Relaxed point defects in RhP2O6 (C2/c)

Each is one defect in a periodic cell, named by the atoms that it adds and removes. Nearby atoms may have rearranged, and its site needn't be the most stable one. Unless it was free, the lattice is the bulk crystal's, which may come from another functional.

One interstitial H atom (HO48P16Rh8, charge +1), loosely relaxed in r2SCAN:
73
Lattice="0 9.7784 0 4.8229 0 -8.5304 -5.992 0 -8.7367" pbc="T T T"
P -1.34 7.395 -16.915
O -1.367 8.462 -15.712
O -1.169 4.434 -15.054
P -2.418 9.393 -15.036
Rh -1.371 2.502 -14.537
O -1.617 0.442 -13.972
O -2.544 6.169 -13.904
O 1.094 6.676 -13.878
O 0.496 2.186 -13.221
P -3.424 7.275 -13.219
H -1.302 0.213 -12.991
O -2.386 2.98 -12.793
P 1.711 7.167 -12.612
O 0.768 8.33 -12.084
O -2.73 7.754 -11.987
O -0.278 4.499 -11.696
O -3.793 1.366 -11.606
O -0.703 0.399 -11.476
O 1.65 6.105 -11.459
Rh -0.507 2.506 -11.447
P 0.56 9.461 -11.012
P -4.775 0.353 -10.869
O 1.797 0.492 -10.828
P 0.573 5.216 -10.699
O -3.553 5.364 -10.633
Rh 1.615 2.463 -10.221
Rh -3.726 7.382 -10.211
O -0.347 6.32 -10.04
O -3.975 9.394 -9.847
O -1.477 2.763 -9.652
O 1.294 4.424 -9.66
O 0.315 8.674 -9.663
O -4.982 3.604 -9.57
O 4.028 7.943 -9.415
P -0.426 7.46 -8.963
O 3.476 2.824 -8.767
O -1.886 7.825 -8.843
O 0.642 1.913 -8.472
P -0.802 2.366 -8.38
O -4.725 6.957 -8.446
O -1.705 1.26 -7.708
O -5.262 1.949 -7.746
O 0.302 7.085 -7.717
O -2.474 5.357 -7.625
O 3.71 6.258 -7.625
O 2.865 0.457 -7.275
O -0.78 3.528 -7.318
Rh -2.823 7.302 -7.091
Rh 2.479 2.452 -6.992
O 2.264 4.47 -6.625
P -1.714 4.582 -6.598
O -3.091 9.293 -6.556
P -1.827 0.311 -6.433
P 3.545 5.212 -6.442
O -0.538 9.361 -6.236
O -2.755 3.642 -5.854
Rh -0.681 7.331 -5.915
O -0.884 5.313 -5.597
O 2.585 8.458 -5.56
O -1.989 1.363 -5.249
O 1.521 2.056 -5.216
P -2.859 2.565 -4.72
O 1.127 6.861 -4.404
O -1.68 7.636 -4.127
P 2.163 2.52 -3.949
O -2.268 3.037 -3.433
O 1.261 3.63 -3.3
O 0.455 9.356 -3.157
Rh 0.126 7.39 -2.671
O -0.119 5.401 -2.182
P 1.151 4.62 -2.049
O 0.201 1.338 -1.417
P 0.112 2.427 -0.287

One interstitial H atom (HO48P16Rh8, charge -1), loosely relaxed in r2SCAN:
73
Lattice="0 9.7784 0 4.8229 0 -8.5304 -5.992 0 -8.7367" pbc="T T T"
O -0.961 8.301 -15.98
H -0.821 5.271 -15.885
P -2.006 9.247 -15.267
O -1.469 4.394 -15.03
Rh -1.313 2.372 -14.572
O -1.272 0.321 -14.265
O 1.113 6.86 -13.926
O -2.878 5.877 -13.644
P -3.356 7.324 -13.278
O 0.612 2.151 -13.195
O -2.249 2.735 -12.775
P -3.708 2.371 -12.659
P 1.719 7.344 -12.651
O 0.813 8.507 -12.082
O -2.727 7.764 -12.005
O -0.151 4.525 -11.823
O 1.656 6.245 -11.522
O -3.784 1.41 -11.409
Rh -0.405 2.524 -11.433
O -0.599 0.505 -11.035
P 0.678 9.525 -10.865
P -4.81 0.394 -10.771
P 0.634 5.269 -10.793
O 1.948 0.522 -10.717
O -3.602 5.415 -10.587
Rh 1.711 2.517 -10.203
O -0.351 6.291 -10.087
Rh -3.825 7.472 -10.071
O 1.381 4.494 -9.761
O -1.368 2.94 -9.656
O -5.103 3.629 -9.745
O -4.022 9.475 -9.715
O 0.554 8.547 -9.62
O 4.102 7.515 -9.425
P -0.361 7.426 -8.992
O -1.793 7.906 -8.915
O 3.443 2.83 -8.678
P -5.52 7.264 -8.695
O 0.689 1.961 -8.475
P -0.731 2.467 -8.393
O -5.204 5.909 -8.052
O -1.671 1.361 -7.771
O -5.156 2.098 -7.817
O 0.269 6.973 -7.724
O -2.418 5.404 -7.619
O 3.121 0.216 -7.508
O 2.963 6.058 -7.403
O -0.72 3.589 -7.286
Rh -2.769 7.388 -7.169
Rh 2.529 2.149 -6.922
P -1.665 4.646 -6.58
O -3.018 9.375 -6.638
P -1.756 0.384 -6.515
O -0.466 9.426 -6.36
P 3.108 5.067 -6.339
O 2.035 3.99 -6.22
Rh -0.637 7.405 -5.946
O -2.7 3.695 -5.826
O 3.057 8.244 -5.74
O -0.863 5.396 -5.57
O -1.872 1.415 -5.305
O 1.658 1.684 -5.095
P -2.767 2.578 -4.715
O 1.109 7.313 -4.562
O -1.661 7.787 -4.176
O -2.147 3.029 -3.433
O 1.451 3.617 -3.418
O 0.424 9.411 -3.06
Rh 0.141 7.416 -2.731
O -0.073 5.373 -2.554
P 1.174 4.63 -2.208
O 0.101 1.349 -1.385
P 0.08 2.489 -0.307

One interstitial H atom (HO48P16Rh8, atomic moments summing to 1 μB), loosely relaxed in r2SCAN:
73
Lattice="0 9.7784 0 4.8229 0 -8.5304 -5.992 0 -8.7367" pbc="T T T"
P -1.285 7.36 -16.91
O -1.237 8.401 -15.741
P -2.414 5.348 -15.054
O -1.291 4.405 -15.025
Rh -1.427 2.406 -14.557
O -1.65 0.44 -14.131
O -2.395 6.264 -13.777
O 1.099 6.721 -13.84
P -3.361 7.416 -13.215
O 0.595 2.032 -13.144
O -2.363 2.858 -12.773
P 1.711 7.226 -12.573
O 0.808 8.399 -12.03
O -2.755 7.897 -11.945
O -0.184 4.442 -11.767
O -3.759 1.315 -11.497
Rh -0.455 2.429 -11.411
O 1.647 6.144 -11.43
O -0.627 0.406 -11.021
P -4.773 0.308 -10.816
P -4.777 4.567 -10.811
P 0.655 9.441 -10.831
O 1.924 0.437 -10.688
P 0.597 5.174 -10.729
O -3.499 5.336 -10.66
Rh 1.679 2.425 -10.171
Rh -3.694 7.346 -10.191
O -0.381 6.211 -10.028
O -4.026 9.329 -9.762
O 1.326 4.401 -9.681
O -1.444 2.8 -9.632
O -4.915 3.558 -9.595
O 0.519 8.473 -9.569
O 4.082 7.831 -9.443
P -0.369 7.343 -8.931
O 3.514 2.878 -8.82
O -1.807 7.788 -8.81
O 0.647 1.875 -8.462
O -4.701 6.813 -8.454
P -0.793 2.323 -8.379
O -5.255 1.938 -7.77
O -1.692 1.192 -7.746
O 0.308 6.891 -7.672
O 2.898 0.181 -7.589
O 3.683 6.281 -7.57
O -2.456 5.304 -7.544
O -0.785 3.443 -7.262
Rh -2.797 7.267 -7.067
Rh 2.406 2.324 -7.029
P -1.685 4.516 -6.539
O -3.053 9.256 -6.544
P -1.787 0.269 -6.448
O 2.17 4.708 -6.401
P 3.642 9.419 -6.444
O -0.502 9.302 -6.267
H 1.316 5.16 -6.18
Rh -0.653 7.293 -5.888
O -2.716 3.634 -5.734
O 2.645 8.438 -5.65
O -0.749 5.246 -5.613
O -1.889 1.34 -5.281
O 1.482 1.914 -5.125
P -2.792 2.476 -4.653
O 1.213 6.881 -4.438
O -1.659 7.641 -4.111
P 2.194 2.396 -3.919
O -2.16 2.933 -3.379
O 1.325 3.58 -3.314
O 0.49 9.31 -3.131
Rh 0.175 7.34 -2.688
O -0.056 5.347 -2.227
O 0.18 1.298 -1.419
P 0.116 2.417 -0.303
